Relaxed crystal structures

Mg6AgGa5 (Cmmm), relaxed in r2SCAN:
{"group": "Cmmm", "cell": {"a": 4.259, "b": 12.81, "c": 8.053}, "sites": [["Mg", "4k", 0, 0, 0.2506], ["Mg", "8n", 0, 0.3328, 0.2452], ["Ag", "2b", 0.5, 0, 0], ["Ga", "2c", 0.5, 0, 0.5], ["Ga", "4i", 0, 0.1636, 0], ["Ga", "4j", 0, 0.1693, 0.5]]}

Ca3Mg4Ga4 (Immm), relaxed in r2SCAN:
{"group": "Immm", "cell": {"a": 4.498, "b": 7.636, "c": 15.028}, "sites": [["Ca", "2a", 0, 0, 0], ["Ca", "4j", 0.5, 0, 0.3787], ["Mg", "8l", 0, 0.306, 0.3275], ["Ga", "4h", 0, 0.171, 0.5], ["Ga", "4i", 0, 0, 0.2201]]}

YMg3Ga2 (Immm), relaxed in r2SCAN:
{"group": "Immm", "cell": {"a": 4.416, "b": 8.445, "c": 13.941}, "sites": [["Y", "4i", 0, 0, 0.1282], ["Mg", "4g", 0, 0.3316, 0], ["Mg", "8l", 0, 0.1963, 0.3313], ["Ga", "4h", 0, 0.3536, 0.5], ["Ga", "4j", 0.5, 0, 0.2941]]}

YMg3Ga2 (P-62m), relaxed in r2SCAN:
{"group": "P-62m", "cell": {"a": 7.696, "c": 7.356}, "sites": [["Y", "3f", 0.6015, 0, 0], ["Mg", "3g", 0.6159, 0, 0.5], ["Mg", "6i", 0.2667, 0, 0.2638], ["Ga", "4h", "1/3", "2/3", 0.2672], ["Ga", "1a", 0, 0, 0], ["Ga", "1b", 0, 0, 0.5]]}

Mg5AgGa2 (Pbam), relaxed in r2SCAN:
{"group": "Pbam", "cell": {"a": 5.921, "b": 11.575, "c": 4.483}, "sites": [["Mg", "2a", 0, 0, 0], ["Mg", "4g", 0.1035, 0.263, 0], ["Mg", "4h", 0.1797, 0.6076, 0.5], ["Ag", "2c", 0, 0.5, 0], ["Ga", "4h", 0.1623, 0.8599, 0.5]]}

Mg2RuGa (P63/mmc), relaxed in r2SCAN:
{"group": "P6_3/mmc", "cell": {"a": 4.321, "c": 8.64}, "sites": [["Mg", "4f", "1/3", "2/3", 0.5811], ["Ru", "2c", "1/3", "2/3", 0.25], ["Ga", "2b", 0, 0, 0.25]]}

Mg2RuGa (Fm-3m), relaxed in r2SCAN:
{"group": "Fm-3m", "cell": {"a": 6.316}, "sites": [["Mg", "8c", 0.25, 0.25, 0.25], ["Ru", "4a", 0, 0, 0], ["Ga", "4b", 0.5, 0.5, 0.5]]}

La3Mg7Ga4 (C2/m), relaxed in r2SCAN:
{"group": "C2/m", "cell": {"a": 17.263, "b": 4.579, "c": 10.398, "beta": 125.71}, "sites": [["La", "2a", 0, 0, 0], ["La", "4i", 0.3024, 0, 0.2936], ["Mg", "2c", 0, 0, 0.5], ["Mg", "4i", 0.1636, 0, 0.4276], ["Mg", "4i", 0.3254, 0, 0.9819], ["Mg", "4i", 0.4933, 0, 0.7022], ["Ga", "4i", 0.1254, 0, 0.8404], ["Ga", "4i", 0.3471, 0, 0.7381]]}
